Relaxed structures from a DFT study of P on Ge's site at the coherent twin boundary on (111) in Ge (Fd-3m)

They can include metastable forms, forms that only their symmetry keeps from distorting, and reference structures, such as a clean host or a free molecule. Many lattices were held, and may come from another functional. Learned potentials proposed many of the starting structures, and made any amorphous part.

A periodic cell with the fault and a point defect at one site (239 Ge and 1 P atoms), relaxed in r2SCAN:
240
Lattice="12.0491 -6.9566 0 0 13.9131 0 0 0 32.8123" pbc="T T T"
Ge 0 0.001 0.022
Ge 6.017 -3.473 2.444
Ge 10.029 -3.496 2.436
Ge 4.007 0.019 2.435
Ge 8.033 0 2.447
Ge 2.02 3.461 2.436
Ge 6.033 3.483 2.444
Ge 10.063 3.476 2.435
Ge 0 6.947 2.444
Ge 4.017 6.956 2.447
Ge 8.042 6.976 2.435
Ge 1.987 10.433 2.435
P 0 0 2.453
Ge 8.022 -4.631 3.275
Ge 6.011 -1.157 3.271
Ge 10.046 -1.172 3.271
Ge 1.987 -1.147 3.258
Ge 0 2.294 3.259
Ge 4.028 2.325 3.275
Ge 8.042 2.33 3.271
Ge 2.004 5.784 3.271
Ge 6.039 5.8 3.271
Ge 10.063 5.81 3.258
Ge 0 9.263 3.275
Ge 4.008 9.286 3.271
Ge 8.028 -4.635 5.729
Ge 6.023 -1.156 5.725
Ge 10.038 -1.163 5.725
Ge 1.987 -1.147 5.728
Ge 0 2.294 5.727
Ge 4.021 2.321 5.729
Ge 8.037 2.318 5.725
Ge 2.011 5.794 5.725
Ge 6.026 5.801 5.725
Ge 10.063 5.809 5.728
Ge 0 9.27 5.729
Ge 4.012 9.275 5.725
Ge 4.01 -2.315 6.529
Ge 8.029 -2.318 6.548
Ge 6.028 1.162 6.548
Ge 10.042 1.156 6.548
Ge 0 4.63 6.529
Ge 4.02 4.639 6.548
Ge 8.039 4.642 6.529
Ge 2.008 8.112 6.548
Ge 6.022 8.118 6.548
Ge 10.034 -5.793 6.556
Ge 2.016 1.164 6.556
Ge 0 11.586 6.556
Ge 10.041 -5.797 9.035
Ge 4.01 -2.315 9.016
Ge 8.032 -2.319 9.027
Ge 2.009 1.16 9.034
Ge 6.026 1.16 9.027
Ge 10.042 1.158 9.027
Ge 0 4.63 9.016
Ge 4.018 4.638 9.027
Ge 8.04 4.642 9.017
Ge 2.008 8.114 9.027
Ge 6.024 8.117 9.027
Ge 0 11.594 9.035
Ge 8.031 -4.637 9.846
Ge 2.008 -1.159 9.849
Ge 6.022 -1.16 9.84
Ge 10.043 -1.162 9.841
Ge 0.001 2.318 9.849
Ge 4.019 2.32 9.846
Ge 8.035 2.322 9.841
Ge 2.007 5.794 9.84
Ge 6.028 5.797 9.84
Ge 10.041 5.797 9.849
Ge 0 9.273 9.846
Ge 4.015 9.279 9.841
Ge 8.033 -4.638 12.303
Ge 2.009 -1.16 12.306
Ge 6.023 -1.16 12.298
Ge 10.043 -1.161 12.299
Ge 0.001 2.319 12.305
Ge 4.017 2.319 12.303
Ge 8.034 2.321 12.299
Ge 2.007 5.796 12.298
Ge 6.027 5.797 12.299
Ge 10.041 5.797 12.306
Ge 0.001 9.275 12.303
Ge 4.017 9.277 12.299
Ge 6.025 -3.478 13.118
Ge 10.041 -3.478 13.12
Ge 0.001 0 13.12
Ge 4.018 0 13.12
Ge 8.033 0 13.113
Ge 2.009 3.479 13.12
Ge 6.026 3.479 13.118
Ge 10.041 3.478 13.12
Ge 0.001 6.956 13.118
Ge 4.017 6.957 13.113
Ge 8.032 6.957 13.12
Ge 2.009 10.434 13.12
Ge 6.025 -3.478 15.578
Ge 10.041 -3.478 15.579
Ge 0.001 0 15.58
Ge 4.017 0 15.579
Ge 8.033 0 15.575
Ge 2.009 3.479 15.579
Ge 6.025 3.478 15.578
Ge 10.041 3.478 15.579
Ge 0.001 6.956 15.578
Ge 4.017 6.957 15.575
Ge 8.033 6.957 15.579
Ge 2.009 10.435 15.579
Ge 10.041 -5.797 16.397
Ge 4.017 -2.319 16.397
Ge 8.033 -2.318 16.397
Ge 2.009 1.16 16.397
Ge 6.026 1.159 16.396
Ge 10.041 1.159 16.397
Ge 0.001 4.638 16.397
Ge 4.017 4.638 16.396
Ge 8.033 4.638 16.397
Ge 2.009 8.115 16.397
Ge 6.024 8.116 16.397
Ge 0.001 11.594 16.397
Ge 10.041 -5.797 18.857
Ge 4.017 -2.319 18.857
Ge 8.033 -2.318 18.857
Ge 2.009 1.16 18.857
Ge 6.026 1.16 18.856
Ge 10.041 1.159 18.857
Ge 0.001 4.638 18.857
Ge 4.017 4.639 18.856
Ge 8.033 4.638 18.857
Ge 2.009 8.116 18.857
Ge 6.025 8.116 18.857
Ge 0.001 11.594 18.857
Ge 8.033 -4.637 19.674
Ge 2.009 -1.159 19.673
Ge 6.025 -1.159 19.675
Ge 10.042 -1.159 19.674
Ge 0.001 2.319 19.673
Ge 4.017 2.319 19.673
Ge 8.033 2.319 19.675
Ge 2.009 5.797 19.675
Ge 6.025 5.797 19.675
Ge 10.042 5.797 19.673
Ge 0.001 9.275 19.673
Ge 4.017 9.276 19.675
Ge 8.034 -4.637 22.131
Ge 2.009 -1.159 22.13
Ge 6.025 -1.159 22.132
Ge 10.042 -1.159 22.132
Ge 0.001 2.32 22.13
Ge 4.017 2.319 22.13
Ge 8.033 2.32 22.132
Ge 2.008 5.798 22.132
Ge 6.025 5.797 22.132
Ge 10.041 5.798 22.13
Ge 0.001 9.276 22.13
Ge 4.017 9.276 22.132
Ge 10.042 -3.478 22.949
Ge 0.001 0.001 22.947
Ge 4.016 0 22.949
Ge 8.033 0.001 22.948
Ge 2.008 3.479 22.949
Ge 10.042 3.48 22.949
Ge 4.017 6.957 22.948
Ge 8.034 6.957 22.95
Ge 2.009 10.436 22.949
Ge 6.026 -3.478 22.951
Ge 6.024 3.478 22.952
Ge 0.001 6.959 22.951
Ge 6.028 -3.479 25.433
Ge 10.042 -3.478 25.429
Ge 0.001 0.001 25.427
Ge 4.017 0 25.429
Ge 8.033 0.001 25.428
Ge 2.008 3.479 25.429
Ge 6.022 3.477 25.433
Ge 10.041 3.48 25.429
Ge 0 6.961 25.432
Ge 4.017 6.957 25.428
Ge 8.034 6.957 25.43
Ge 2.009 10.437 25.429
Ge 2.008 -1.158 26.247
Ge 6.025 -1.159 26.246
Ge 10.042 -1.158 26.246
Ge 0.001 2.319 26.247
Ge 8.033 2.319 26.246
Ge 2.009 5.799 26.246
Ge 6.025 5.798 26.246
Ge 10.043 5.799 26.247
Ge 4.017 9.276 26.245
Ge 8.038 -4.64 26.254
Ge 4.012 2.317 26.255
Ge 0 9.282 26.254
Ge 8.039 -4.641 28.716
Ge 2.01 -1.159 28.705
Ge 6.026 -1.16 28.702
Ge 10.041 -1.158 28.702
Ge 0.001 2.321 28.705
Ge 4.011 2.316 28.716
Ge 8.032 2.318 28.702
Ge 2.009 5.799 28.702
Ge 6.023 5.797 28.702
Ge 10.04 5.797 28.705
Ge 0 9.283 28.715
Ge 4.018 9.275 28.702
Ge 10.054 -5.804 29.534
Ge 4.018 -2.32 29.518
Ge 8.035 -2.318 29.52
Ge 1.997 1.153 29.534
Ge 6.025 1.158 29.52
Ge 10.04 1.161 29.52
Ge 0 4.64 29.518
Ge 4.015 4.639 29.521
Ge 8.031 4.637 29.517
Ge 2.009 8.117 29.52
Ge 6.025 8.115 29.52
Ge 0 11.609 29.534
Ge 10.031 -5.791 32.004
Ge 4.019 -2.32 31.976
Ge 8.028 -2.315 31.978
Ge 2.018 1.165 32.005
Ge 6.03 1.162 31.978
Ge 10.041 1.153 31.978
Ge 0 4.641 31.976
Ge 4.021 4.642 31.978
Ge 8.03 4.636 31.975
Ge 2.009 8.11 31.978
Ge 6.019 8.119 31.977
Ge 0 11.583 32.004
Ge 6.025 -3.478 32.799
Ge 10.039 -3.468 32.794
Ge 4.026 -0.003 32.794
Ge 8.033 0 32.801
Ge 2.01 3.488 32.795
Ge 6.025 3.478 32.799
Ge 10.034 3.472 32.794
Ge 0 6.957 32.799
Ge 4.017 6.957 32.801
Ge 8.023 6.954 32.793
Ge 2.016 10.428 32.794

A periodic cell with the fault and a point defect at one site (239 Ge and 1 P atoms), relaxed in r2SCAN:
240
Lattice="12.0491 -6.9566 0 0 13.9131 0 0 0 32.8123" pbc="T T T"
Ge 10.062 -3.475 0.004
Ge 4.007 -0.019 0.004
Ge 1.986 3.481 0.005
Ge 10.028 3.496 0.004
Ge 8.041 6.937 0.003
Ge 2.02 10.453 0.004
Ge -0.001 0 2.42
Ge 8.033 0.001 2.449
Ge 4.016 6.957 2.449
Ge 6.024 -3.478 2.452
Ge 10.033 -3.471 2.457
Ge 4.026 0.003 2.458
Ge 2.016 3.486 2.458
Ge 6.025 3.479 2.452
Ge 10.039 3.469 2.458
Ge 0 6.957 2.452
Ge 8.023 6.96 2.457
Ge 2.01 10.425 2.458
Ge 2.018 -1.165 3.247
Ge 0 2.331 3.247
Ge 10.03 5.792 3.248
Ge 8.03 -4.636 3.275
Ge 6.031 -1.162 3.273
Ge 10.04 -1.153 3.273
Ge 4.019 2.321 3.275
Ge 8.028 2.316 3.273
Ge 2.009 5.804 3.273
Ge 6.018 5.795 3.273
Ge 0 9.272 3.275
Ge 4.021 9.272 3.273
Ge 8.031 -4.637 5.73
Ge 1.996 -1.153 5.715
Ge 6.025 -1.158 5.728
Ge 10.039 -1.16 5.728
Ge 0 2.305 5.714
Ge 4.018 2.319 5.73
Ge 8.034 2.318 5.728
Ge 2.01 5.797 5.728
Ge 6.024 5.798 5.728
Ge 10.053 5.804 5.715
Ge 0 9.274 5.731
Ge 4.015 9.274 5.728
Ge 10.04 -5.796 6.544
Ge 4.011 -2.316 6.534
Ge 8.032 -2.319 6.548
Ge 2.01 1.16 6.545
Ge 6.026 1.16 6.548
Ge 10.041 1.158 6.548
Ge 0 4.631 6.533
Ge 4.017 4.638 6.548
Ge 8.039 4.641 6.534
Ge 2.008 8.115 6.548
Ge 6.024 8.116 6.548
Ge 0 11.593 6.545
Ge 10.042 -5.798 9.025
Ge 4.012 -2.317 9.018
Ge 8.033 -2.319 9.026
Ge 2.007 1.158 9.025
Ge 6.025 1.159 9.027
Ge 10.041 1.159 9.027
Ge 0 4.632 9.017
Ge 4.017 4.637 9.026
Ge 8.037 4.64 9.017
Ge 2.008 8.115 9.027
Ge 6.025 8.116 9.027
Ge 0 11.595 9.026
Ge 8.033 -4.638 9.843
Ge 2.008 -1.16 9.844
Ge 6.023 -1.161 9.841
Ge 10.043 -1.161 9.841
Ge 0 2.318 9.843
Ge 4.016 2.318 9.843
Ge 8.033 2.321 9.841
Ge 2.007 5.795 9.841
Ge 6.027 5.796 9.841
Ge 10.042 5.797 9.844
Ge 0 9.276 9.843
Ge 4.016 9.277 9.841
Ge 8.034 -4.639 12.3
Ge 2.009 -1.16 12.301
Ge 6.024 -1.16 12.298
Ge 10.043 -1.16 12.298
Ge 0 2.318 12.301
Ge 4.016 2.318 12.3
Ge 8.033 2.32 12.298
Ge 2.007 5.796 12.298
Ge 6.026 5.796 12.298
Ge 10.041 5.797 12.301
Ge 0 9.276 12.301
Ge 4.017 9.276 12.298
Ge 6.025 -3.479 13.117
Ge 10.042 -3.478 13.118
Ge 0 0 13.118
Ge 4.017 -0.001 13.118
Ge 8.033 -0.001 13.114
Ge 2.008 3.478 13.118
Ge 6.024 3.478 13.117
Ge 10.041 3.478 13.118
Ge 0 6.957 13.117
Ge 4.017 6.956 13.114
Ge 8.033 6.956 13.118
Ge 2.009 10.435 13.118
Ge 6.025 -3.479 15.577
Ge 10.041 -3.479 15.577
Ge 0 -0.001 15.577
Ge 4.017 -0.001 15.577
Ge 8.033 0 15.575
Ge 2.008 3.478 15.577
Ge 6.024 3.478 15.577
Ge 10.041 3.478 15.577
Ge 0 6.956 15.577
Ge 4.017 6.956 15.575
Ge 8.033 6.956 15.577
Ge 2.009 10.435 15.578
Ge 10.041 -5.798 16.396
Ge 4.017 -2.319 16.396
Ge 8.033 -2.319 16.395
Ge 2.009 1.159 16.396
Ge 6.025 1.158 16.396
Ge 10.041 1.159 16.396
Ge 0 4.637 16.396
Ge 4.016 4.638 16.396
Ge 8.033 4.637 16.396
Ge 2.009 8.116 16.396
Ge 6.025 8.115 16.396
Ge 0 11.594 16.396
Ge 10.041 -5.797 18.855
Ge 4.017 -2.319 18.856
Ge 8.033 -2.318 18.855
Ge 2.009 1.159 18.856
Ge 6.025 1.159 18.856
Ge 10.041 1.159 18.856
Ge 0 4.638 18.856
Ge 4.016 4.638 18.856
Ge 8.033 4.637 18.856
Ge 2.009 8.116 18.856
Ge 6.025 8.115 18.856
Ge 0 11.594 18.856
Ge 8.033 -4.638 19.672
Ge 2.009 -1.16 19.673
Ge 6.025 -1.16 19.674
Ge 10.042 -1.159 19.674
Ge 0 2.319 19.672
Ge 4.017 2.319 19.672
Ge 8.033 2.319 19.674
Ge 2.008 5.797 19.674
Ge 6.025 5.796 19.674
Ge 10.041 5.797 19.672
Ge 0 9.275 19.672
Ge 4.017 9.275 19.674
Ge 8.033 -4.637 22.129
Ge 2.009 -1.16 22.13
Ge 6.025 -1.16 22.131
Ge 10.042 -1.158 22.131
Ge 0 2.32 22.129
Ge 4.017 2.319 22.129
Ge 8.032 2.319 22.131
Ge 2.008 5.798 22.131
Ge 6.024 5.796 22.131
Ge 10.04 5.797 22.129
Ge 0 9.276 22.129
Ge 4.018 9.276 22.132
Ge 10.041 -3.478 22.948
Ge 0 0 22.944
Ge 4.017 0 22.948
Ge 8.033 0 22.947
Ge 2.009 3.478 22.948
Ge 10.041 3.479 22.948
Ge 4.017 6.957 22.948
Ge 8.033 6.957 22.948
Ge 2.009 10.435 22.948
Ge 6.027 -3.479 22.952
Ge 6.023 3.477 22.952
Ge 0 6.959 22.952
Ge 6.03 -3.481 25.434
Ge 10.041 -3.476 25.427
Ge 0 0.001 25.424
Ge 4.018 0 25.428
Ge 8.033 0.001 25.427
Ge 2.009 3.48 25.428
Ge 6.02 3.476 25.434
Ge 10.04 3.478 25.427
Ge 0 6.963 25.434
Ge 4.017 6.957 25.427
Ge 8.031 6.956 25.427
Ge 2.01 10.434 25.428
Ge 2.009 -1.159 26.239
Ge 6.027 -1.16 26.246
Ge 10.041 -1.157 26.246
Ge 0 2.32 26.239
Ge 8.032 2.318 26.246
Ge 2.008 5.8 26.247
Ge 6.023 5.796 26.246
Ge 10.041 5.797 26.239
Ge 4.018 9.275 26.246
Ge 8.041 -4.642 26.257
Ge 4.009 2.315 26.257
Ge 0 9.285 26.257
Ge 8.039 -4.641 28.721
Ge 2.016 -1.163 28.695
Ge 6.027 -1.161 28.702
Ge 10.041 -1.156 28.702
Ge 0 2.328 28.695
Ge 4.01 2.315 28.721
Ge 8.03 2.317 28.702
Ge 2.008 5.801 28.703
Ge 6.022 5.796 28.703
Ge 10.034 5.793 28.695
Ge 0 9.284 28.721
Ge 4.019 9.274 28.702
Ge 10.062 -5.809 29.522
Ge 4.021 -2.321 29.519
Ge 8.037 -2.318 29.524
Ge 1.987 1.148 29.522
Ge 6.023 1.156 29.524
Ge 10.039 1.163 29.524
Ge 0 4.644 29.519
Ge 4.012 4.638 29.524
Ge 8.028 4.635 29.519
Ge 2.01 8.12 29.524
Ge 6.026 8.113 29.523
Ge 0 11.62 29.522
Ge 10.062 -5.809 31.994
Ge 4.028 -2.325 31.977
Ge 8.041 -2.329 31.98
Ge 1.987 1.147 31.995
Ge 6.01 1.157 31.98
Ge 10.046 1.173 31.98
Ge 4.007 4.627 31.981
Ge 8.022 4.631 31.976
Ge 0 4.651 31.976
Ge 2.003 8.13 31.981
Ge 6.038 8.114 31.98
Ge 0 11.619 31.996
Ge 6.033 -3.483 32.807
P 0 0.001 32.801
Ge 8.033 0.001 32.803
Ge 6.016 3.474 32.807
Ge 0 6.966 32.807
Ge 4.016 6.957 32.803
